Relaxed structures: Fm-3m Ag(110) on I23 Bi12SiO20(110)

6 cells of Ag(110) on 1 of Bi12SiO20(110), with [1-10] along [1-1-1]; the film is strained by +0.7% and +0.7% in the plane and −0.4% along its normal. The learned potential PET-MAD placed the film on the substrate, for up to three pairs of terminations. DFT then relaxed up to 6 Å on each side of the interface, with the rest of the substrate held and the rest of the film rigid, and the same atoms of each slab alone.

The interface (Ag48Bi36O60Si3), relaxed in r2SCAN+rVV10:
147
Lattice="8.7209 0 0 -2.907 8.2222 0 0 0 46.08" pbc="T T F"
Bi 3.47 3.193 6.844
O 1.594 1.888 7.138
O 2.06 4.567 7.443
O 1.916 7.924 7.527
O -1.049 3.575 7.662
Bi 2.667 0.115 7.995
Bi 6.585 5.397 8.04
O 4.858 4.258 8.188
O 3.645 1.928 8.634
Bi 0.708 3.273 8.65
Bi 2.714 6.467 8.765
O 5.262 7.287 8.903
Bi 5.87 1.79 9.129
O 0.634 5.914 9.286
O 1.657 0.064 10.055
O 6.916 5.017 10.125
O 8.099 1.466 10.164
O 2.391 8.221 10.225
Si 5.796 8.161 10.157
O 5.286 2.652 10.998
Bi -0.099 6.056 11.22
Bi 5.056 4.82 11.294
Bi 2.805 1.995 11.527
O 5.399 7.436 11.577
O 0.613 4.079 11.794
O 2.278 6.166 12.041
Bi 2.863 8.155 12.337
Bi -0.752 2.686 12.543
O 3.639 0.459 12.69
O 3.534 3.505 12.929
O 6.441 4.747 12.878
O 1.147 1.623 12.982
Bi -1.986 7.75 13.683
Bi 2.155 4.822 13.781
O 7.941 0.389 14.535
O 4.054 5.734 14.482
O -0.579 3.543 14.586
O 2.127 7.695 14.774
Bi 5.69 4.297 14.921
Bi 3.827 1.306 15.128
O 2.127 0.138 15.448
O 6.546 6.062 15.636
O 2.357 3.333 15.945
Bi 3.828 7.388 15.946
Bi -0.044 2.27 16.152
Bi -0.044 6.019 16.268
O 6.546 1.701 16.431
O 4.054 0.866 17.292
O -0.535 4.111 17.292
Si 2.907 4.111 17.292
O 4.557 4.111 17.292
O 2.357 5.667 17.292
O -0.579 6.739 18.154
Bi 5.69 1.965 18.317
Bi 2.155 0.715 18.433
O 2.357 3.333 18.64
Bi 5.69 6.071 18.639
O 3.534 8.193 18.949
O -0.579 2.051 19.137
Bi -0.044 4.044 19.457
Bi 2.155 6.797 19.663
O 6.546 4.57 19.811
O 3.534 0.635 19.999
O -2.28 7.616 20.05
O 4.054 5.734 20.103
Bi 3.828 3.639 20.804
Bi 7.969 0.711 20.902
O 1.147 1.623 21.603
O 2.127 4.5 21.656
O 2.328 7.654 21.706
O -0.78 3.584 21.895
Bi 2.783 0.186 22.042
Bi 6.734 5.417 22.248
O 5.07 4.18 22.549
O 3.644 1.928 22.818
O 5.234 7.511 23.001
Bi 0.941 3.31 23.053
Bi 5.776 1.863 23.344
Bi 2.797 6.372 23.311
O 0.682 5.859 23.554
O 6.894 5.081 24.367
Si 5.744 8.142 24.423
O 8.144 1.504 24.501
O -1.331 8.13 24.46
O 2.361 8.205 24.505
O 5.639 2.632 25.284
Bi -0.283 6.097 25.462
Bi 5.125 4.764 25.716
O 5.106 7.314 25.673
Bi 2.895 1.588 25.799
O 0.426 3.998 25.758
O 2.336 5.918 26.174
Bi 7.747 2.565 26.493
Bi 2.932 7.863 26.636
O 3.649 3.33 27.017
O 3.767 0.259 27.113
O 1.225 1.916 27.139
O 6.731 4.647 27.058
Bi 1.844 4.211 27.546
Ag 3.825 1.429 29.237
Ag 6.669 5.571 29.188
Ag 0.896 1.448 29.334
Ag 6.734 1.491 29.37
Ag 3.796 5.706 29.389
Ag 0.79 5.804 29.542
Ag 5.221 3.537 30.614
Ag 2.355 3.541 30.691
Ag -0.565 3.562 30.65
Ag -0.63 7.716 30.736
Ag 2.361 7.72 30.72
Ag 5.272 7.655 30.669
Ag 0.868 1.524 32.133
Ag 3.785 1.511 32.102
Ag 6.694 5.585 32.065
Ag 6.696 1.519 32.162
Ag 0.886 5.606 32.236
Ag 3.793 5.595 32.168
Ag 2.345 3.532 33.59
Ag -0.586 3.553 33.58
Ag 5.243 3.553 33.564
Ag -0.586 7.67 33.589
Ag 2.338 7.682 33.582
Ag 5.25 7.651 33.559
Ag 0.881 1.496 35.026
Ag 3.788 1.496 35.026
Ag 6.695 1.496 35.026
Ag 0.881 5.608 35.026
Ag 3.788 5.608 35.026
Ag 6.695 5.608 35.026
Ag -0.569 3.552 36.439
Ag 2.338 3.552 36.439
Ag 5.245 3.552 36.439
Ag -0.569 7.663 36.439
Ag 2.338 7.663 36.439
Ag 5.245 7.663 36.439
Ag 0.883 1.496 37.937
Ag 3.79 1.496 37.937
Ag 6.697 1.496 37.937
Ag 0.883 5.608 37.937
Ag 3.79 5.608 37.937
Ag 6.697 5.608 37.937
Ag -0.573 3.552 39.241
Ag 2.334 3.552 39.241
Ag 5.241 3.552 39.241
Ag -0.573 7.663 39.241
Ag 2.334 7.663 39.241
Ag 5.241 7.663 39.241

The strained slab of Fm-3m Ag(110) alone (Ag48), relaxed in r2SCAN+rVV10:
48
Lattice="8.7209 0 0 -2.907 8.2222 0 0 0 23.04" pbc="T T F"
Ag 0.856 1.477 6.555
Ag 3.762 1.475 6.555
Ag 6.67 1.476 6.556
Ag 0.856 5.585 6.556
Ag 3.764 5.587 6.556
Ag 6.668 5.583 6.556
Ag -0.597 3.53 7.859
Ag 2.311 3.531 7.858
Ag 5.216 3.529 7.858
Ag -0.597 7.64 7.855
Ag 2.31 7.642 7.856
Ag 5.218 7.642 7.856
Ag 0.857 1.474 9.357
Ag 3.764 1.474 9.357
Ag 6.671 1.474 9.358
Ag 0.857 5.587 9.358
Ag 3.764 5.587 9.358
Ag 6.671 5.586 9.358
Ag -0.597 3.53 10.769
Ag 2.31 3.53 10.769
Ag 5.217 3.53 10.769
Ag -0.598 7.641 10.769
Ag 2.309 7.641 10.769
Ag 5.217 7.641 10.769
Ag 0.855 1.474 12.242
Ag 3.762 1.474 12.242
Ag 6.669 1.474 12.242
Ag 0.855 5.585 12.242
Ag 3.762 5.585 12.242
Ag 6.669 5.585 12.242
Ag -0.594 3.53 13.655
Ag 2.312 3.53 13.655
Ag 5.219 3.53 13.655
Ag -0.594 7.641 13.655
Ag 2.312 7.641 13.655
Ag 5.22 7.641 13.655
Ag 0.857 1.474 15.153
Ag 3.764 1.474 15.153
Ag 6.671 1.474 15.153
Ag 0.857 5.585 15.153
Ag 3.764 5.585 15.153
Ag 6.671 5.585 15.153
Ag -0.599 3.529 16.457
Ag 2.308 3.529 16.457
Ag 5.215 3.529 16.457
Ag -0.599 7.64 16.457
Ag 2.308 7.64 16.457
Ag 5.215 7.64 16.457
